Relaxed structures: P63/mmc Ti(10-11) on P-4m2 AlGaAs2(100) [zincblende (110)]

6 cells of Ti(10-11) on 4 of AlGaAs2(100), with [1-10-1] along [011]; the film is strained by +1.1% and −3.5% in the plane and +1.5% along its normal. The learned potential PET-MAD placed the film on the substrate, for up to three pairs of terminations. DFT then relaxed up to 6 Å on each side of the interface, with the rest of the substrate held and the rest of the film rigid, and the same atoms of each slab alone.

The interface (Al24As48Ga24Ti72), relaxed in r2SCAN+rVV10:
168
Lattice="3.9959 5.6719 0 -11.9877 5.6719 0 0 0 50.4" pbc="T T F"
As -0.009 1.241 7.445
As -8.001 6.913 7.445
As -4.005 6.913 7.445
As -0.009 6.913 7.445
Al -2.006 2.427 8.102
Al -9.998 8.099 8.102
Al -6.002 8.099 8.102
Al -2.006 8.099 8.102
Ga 0 0.022 9.593
Ga -7.992 5.694 9.593
Ga -3.996 5.694 9.593
Ga 0 5.694 9.593
As -5.995 4.26 9.684
As -1.999 4.26 9.684
As 1.997 4.26 9.684
As -5.995 9.932 9.684
As -0.003 1.405 11.659
Al -2 2.828 11.684
As -7.995 7.076 11.659
As -3.999 7.076 11.659
As -0.003 7.076 11.659
Al -9.992 8.499 11.684
Al -5.996 8.499 11.684
Al -2 8.5 11.684
Ga 0 0 13.67
As -5.994 4.251 13.67
As -1.998 4.251 13.67
As 1.998 4.251 13.67
Ga -7.992 5.672 13.67
Ga -3.996 5.672 13.67
Ga 0 5.672 13.67
As -5.994 9.923 13.67
As 0 1.421 15.668
Al -5.994 2.836 15.668
Al -1.998 2.836 15.668
Al 1.998 2.836 15.668
As -7.992 7.093 15.668
As -3.996 7.093 15.668
As 0 7.093 15.668
Al -5.994 8.508 15.668
Ga 0 0 17.666
As -5.994 4.251 17.666
As -1.998 4.251 17.666
As 1.998 4.251 17.666
Ga -7.992 5.672 17.666
Ga -3.996 5.672 17.666
Ga 0 5.672 17.666
As -5.994 9.923 17.666
As 0 1.421 19.664
Al -5.994 2.836 19.664
Al -1.998 2.836 19.664
Al 1.998 2.836 19.664
As -7.992 7.093 19.664
As -3.996 7.093 19.664
As 0 7.093 19.664
Al -5.994 8.508 19.664
Ga 0 0 21.662
As -5.994 4.251 21.662
As -1.998 4.251 21.662
As 1.998 4.251 21.662
Ga -7.992 5.672 21.662
Ga -3.996 5.672 21.662
Ga 0 5.672 21.662
As -5.994 9.923 21.662
As 0 1.421 23.66
Al -5.994 2.836 23.66
Al -1.998 2.836 23.66
Al 1.998 2.836 23.66
As -7.992 7.093 23.66
As -3.996 7.093 23.66
As 0 7.093 23.66
Al -5.994 8.508 23.66
Ga -4.009 5.602 25.579
Ga 0.052 5.618 25.607
Ga 3.967 5.663 25.634
As -6.003 9.988 25.638
As -6.023 4.249 25.693
As -1.967 4.245 25.671
As 2.021 4.185 25.703
Ga -7.995 5.717 25.68
As -4.052 7.151 27.408
As 0.119 7.112 27.514
Al -1.959 8.365 27.595
Al -6.004 8.588 27.62
As -0.021 1.336 27.659
Al -1.931 2.916 27.747
As -7.983 7.13 27.734
Al 1.893 2.828 27.772
Ga -4.494 6.114 29.511
As -2.014 4.427 29.713
Ga -7.061 5.98 29.734
Ga -0.108 6.361 29.798
Ga -11.65 5.999 29.855
As 1.383 3.831 29.982
As -1.995 8.489 30.026
As -5.81 9.432 29.96
Ti -8.371 8.616 30.729
Ti -2.905 6.003 31.541
Ti -2.236 2.7 31.643
Ti -5.42 4.881 31.619
Ti 2.456 5.532 31.735
Ti -3.8 9.023 31.664
Ti -8.575 6.041 31.754
Ti 0.638 2.06 31.897
Ti -0.285 4.772 31.905
Ti -6.159 7.569 31.871
Ti -6.922 10.502 32.037
Ti -0.845 7.604 32.094
Ti -3.636 3.954 33.724
Ti -4.312 6.733 33.776
Ti -7.802 8.657 33.785
Ti 1.649 3.978 33.858
Ti 0.99 6.73 33.881
Ti -5.106 9.523 33.913
Ti -6.983 5.822 34.029
Ti -9.687 6.748 34.009
Ti -6.345 3.091 34.135
Ti -0.962 3.058 34.143
Ti -0.333 0.296 34.189
Ti -1.652 5.857 34.183
Ti -4.512 2.145 36.019
Ti -5.169 4.987 36.038
Ti -5.874 7.803 36.003
Ti 0.823 2.129 36.11
Ti 0.159 4.97 36.105
Ti -6.534 10.581 36.068
Ti -1.841 1.315 36.397
Ti -7.835 4.151 36.397
Ti -2.507 4.151 36.397
Ti 2.821 4.151 36.397
Ti -8.501 6.987 36.397
Ti -3.173 6.987 36.397
Ti 0.006 0.374 38.304
Ti -5.988 3.21 38.304
Ti -0.66 3.21 38.304
Ti -6.654 6.046 38.304
Ti -1.326 6.046 38.304
Ti -7.32 8.882 38.304
Ti -3.324 2.402 38.644
Ti -9.318 5.238 38.644
Ti -3.99 5.238 38.644
Ti 1.338 5.238 38.644
Ti -9.984 8.074 38.644
Ti -4.656 8.074 38.644
Ti -1.454 1.473 40.532
Ti -7.448 4.309 40.532
Ti -2.12 4.309 40.532
Ti -8.114 7.145 40.532
Ti -2.786 7.145 40.532
Ti -8.78 9.981 40.532
Ti -4.8 3.47 40.956
Ti 0.528 3.47 40.956
Ti -10.794 6.306 40.956
Ti -5.466 6.306 40.956
Ti -0.138 6.306 40.956
Ti -6.132 9.142 40.956
Ti -2.856 2.597 42.649
Ti -8.85 5.433 42.649
Ti -3.522 5.433 42.649
Ti 1.806 5.433 42.649
Ti -9.516 8.269 42.649
Ti -4.188 8.269 42.649
Ti -0.211 1.793 43.021
Ti -6.205 4.629 43.021
Ti -0.877 4.629 43.021
Ti -6.871 7.465 43.021
Ti -1.543 7.465 43.021
Ti -7.537 10.301 43.021

The strained slab of P63/mmc Ti(10-11) alone (Ti72), relaxed in r2SCAN+rVV10:
72
Lattice="3.9959 5.6719 0 -11.9877 5.6719 0 0 0 25.6" pbc="T T F"
Ti -2.225 2.883 7.1
Ti -8.218 5.72 7.099
Ti -2.891 5.72 7.098
Ti 2.437 5.72 7.098
Ti -8.886 8.555 7.1
Ti -3.557 8.555 7.1
Ti 0.403 1.919 7.474
Ti -5.59 4.756 7.472
Ti -0.263 4.757 7.473
Ti -6.257 7.591 7.475
Ti -0.929 7.591 7.475
Ti -6.922 10.429 7.473
Ti -3.639 4.01 9.231
Ti 1.689 4.009 9.231
Ti -9.634 6.846 9.231
Ti -4.306 6.846 9.231
Ti 1.022 6.846 9.231
Ti -4.971 9.681 9.231
Ti -0.315 0.231 9.616
Ti -6.307 3.067 9.617
Ti -0.979 3.067 9.617
Ti -6.974 5.903 9.616
Ti -1.646 5.903 9.616
Ti -7.639 8.739 9.617
Ti -4.481 2.148 11.509
Ti 0.847 2.148 11.509
Ti -10.476 4.984 11.509
Ti -5.147 4.984 11.509
Ti 0.18 4.984 11.509
Ti -5.813 7.82 11.509
Ti -1.819 1.311 11.845
Ti -7.813 4.147 11.845
Ti -2.485 4.147 11.845
Ti 2.843 4.147 11.845
Ti -8.479 6.983 11.845
Ti -3.151 6.983 11.845
Ti 0.028 0.37 13.753
Ti -5.966 3.206 13.753
Ti -0.638 3.206 13.753
Ti -6.632 6.042 13.753
Ti -1.304 6.042 13.753
Ti -7.298 8.878 13.753
Ti -3.302 2.398 14.093
Ti -9.296 5.234 14.093
Ti -3.968 5.234 14.093
Ti 1.36 5.234 14.093
Ti -9.962 8.07 14.093
Ti -4.634 8.07 14.093
Ti -1.432 1.469 15.981
Ti -7.426 4.305 15.981
Ti -2.098 4.305 15.981
Ti -8.092 7.141 15.981
Ti -2.764 7.141 15.981
Ti -8.758 9.977 15.981
Ti -4.778 3.466 16.404
Ti 0.55 3.466 16.404
Ti -10.772 6.302 16.404
Ti -5.444 6.302 16.404
Ti -0.116 6.302 16.404
Ti -6.11 9.138 16.404
Ti -2.834 2.592 18.098
Ti -8.828 5.428 18.098
Ti -3.5 5.428 18.098
Ti 1.828 5.428 18.098
Ti -9.494 8.264 18.098
Ti -4.166 8.264 18.098
Ti -0.189 1.789 18.47
Ti -6.183 4.625 18.47
Ti -0.855 4.625 18.47
Ti -6.849 7.461 18.47
Ti -1.521 7.461 18.47
Ti -7.515 10.297 18.47

The interface (Al24As48Ga24Ti72), relaxed in r2SCAN+rVV10:
168
Lattice="3.9959 5.6719 0 -11.9877 5.6719 0 0 0 50.4" pbc="T T F"
As -5.997 4.082 7.382
As -2.001 4.082 7.382
As 1.995 4.082 7.382
As -5.997 9.754 7.382
Ga -7.995 5.254 8.074
Ga -3.999 5.254 8.074
Ga -0.003 5.254 8.074
Ga -7.995 10.925 8.074
Al -5.994 2.846 9.514
Al -1.998 2.846 9.514
Al 1.998 2.847 9.514
Al -5.994 8.518 9.514
As -0.002 1.431 9.631
As -7.994 7.103 9.631
As -3.998 7.103 9.631
As -0.002 7.103 9.631
As -5.991 4.216 11.586
As -1.995 4.216 11.586
As 2.001 4.216 11.586
Ga -7.988 5.654 11.629
Ga -3.992 5.654 11.629
Ga 0.004 5.654 11.629
As -5.991 9.888 11.586
Ga -7.988 11.325 11.629
As 0 1.421 13.608
Al -5.994 2.836 13.608
Al -1.998 2.836 13.608
Al 1.998 2.836 13.608
As -7.992 7.093 13.608
As -3.996 7.093 13.608
As 0 7.093 13.608
Al -5.994 8.508 13.608
Ga 0 0 15.606
As -5.994 4.251 15.606
As -1.998 4.251 15.606
As 1.998 4.251 15.606
Ga -7.992 5.672 15.606
Ga -3.996 5.672 15.606
Ga 0 5.672 15.606
As -5.994 9.923 15.606
As 0 1.421 17.604
Al -5.994 2.836 17.604
Al -1.998 2.836 17.604
Al 1.998 2.836 17.604
As -7.992 7.093 17.604
As -3.996 7.093 17.604
As 0 7.093 17.604
Al -5.994 8.508 17.604
Ga 0 0 19.602
As -5.994 4.251 19.602
As -1.998 4.251 19.602
As 1.998 4.251 19.602
Ga -7.992 5.672 19.602
Ga -3.996 5.672 19.602
Ga 0 5.672 19.602
As -5.994 9.923 19.602
As 0 1.421 21.6
Al -5.994 2.836 21.6
Al -1.998 2.836 21.6
Al 1.998 2.836 21.6
As -7.992 7.093 21.6
As -3.996 7.093 21.6
As 0 7.093 21.6
Al -5.994 8.508 21.6
Ga 0 0 23.598
As -5.994 4.251 23.598
As -1.998 4.251 23.598
As 1.998 4.251 23.598
Ga -7.992 5.672 23.598
Ga -3.996 5.672 23.598
Ga 0 5.672 23.598
As -5.994 9.923 23.598
Al -6.022 8.448 25.531
As -0.018 1.486 25.596
Al -5.909 2.8 25.552
Al -2.055 2.834 25.59
Al 2.003 2.881 25.631
As -8.023 7.07 25.591
As -3.966 7.148 25.567
As 0.022 6.989 25.666
Ga -8.002 5.47 27.441
As -6.085 9.895 27.444
As -5.877 4.271 27.473
Ga 0.024 0.093 27.599
As -2.123 4.282 27.572
As 2.077 4.204 27.712
Ga -0.016 5.546 27.722
Ga -4.033 5.898 27.663
Al -2.674 3.118 29.629
Al -5.607 3.296 29.68
As -7.977 6.19 29.746
As -4.097 7.547 29.695
Al -9.468 8.336 29.655
Al -6.155 9.182 29.747
As 0.376 1.11 29.872
As -0.479 6.591 29.949
Ti -8.437 10.413 31.521
Ti -7.145 4.65 31.648
Ti -4.533 5.513 31.551
Ti -1.737 4.682 31.731
Ti -9.848 5.701 31.743
Ti -2.468 7.258 31.663
Ti -7.708 7.739 31.66
Ti -1.197 1.837 31.769
Ti -3.892 2.789 31.906
Ti 0.896 5.568 31.948
Ti 1.437 2.811 32.123
Ti -5.128 8.473 32.108
Ti -5.782 3.666 33.838
Ti -6.325 6.459 33.758
Ti 0.317 0.812 33.871
Ti -0.407 3.715 33.901
Ti -1.019 6.507 33.909
Ti -7.047 9.368 33.869
Ti -3.151 4.546 34.058
Ti 2.301 4.582 34.124
Ti -2.399 1.708 34.247
Ti -8.414 4.584 34.177
Ti -9.036 7.33 34.178
Ti -3.717 7.292 34.181
Ti -5.547 8.296 36.043
Ti -4.234 2.637 36.097
Ti 1.112 2.625 36.054
Ti -4.901 5.447 36.1
Ti -10.219 5.462 36.117
Ti 0.458 5.452 36.112
Ti -0.9 0.602 36.428
Ti -6.894 3.438 36.428
Ti -1.566 3.438 36.428
Ti -7.56 6.274 36.428
Ti -2.232 6.274 36.428
Ti -8.226 9.11 36.428
Ti -2.748 1.543 38.336
Ti -8.742 4.379 38.336
Ti -3.414 4.379 38.336
Ti 1.914 4.379 38.336
Ti -9.407 7.215 38.336
Ti -4.08 7.215 38.336
Ti -0.084 2.351 38.676
Ti -6.077 5.187 38.676
Ti -0.75 5.187 38.676
Ti -6.743 8.023 38.676
Ti -1.416 8.023 38.676
Ti -7.409 10.859 38.676
Ti -1.953 3.28 40.564
Ti -7.947 6.116 40.564
Ti -2.619 6.116 40.564
Ti 2.709 6.116 40.564
Ti -8.613 8.952 40.564
Ti -3.285 8.952 40.564
Ti -4.601 4.119 40.987
Ti 0.726 4.119 40.987
Ti -10.595 6.955 40.987
Ti -5.267 6.955 40.987
Ti 0.06 6.955 40.987
Ti -5.933 9.79 40.987
Ti -0.551 2.156 42.68
Ti -6.545 4.992 42.68
Ti -1.217 4.992 42.68
Ti -7.211 7.828 42.68
Ti -1.883 7.828 42.68
Ti -7.877 10.664 42.68
Ti -3.197 2.96 43.053
Ti -9.191 5.795 43.053
Ti -3.863 5.795 43.053
Ti 1.465 5.796 43.053
Ti -9.857 8.632 43.053
Ti -4.529 8.632 43.053
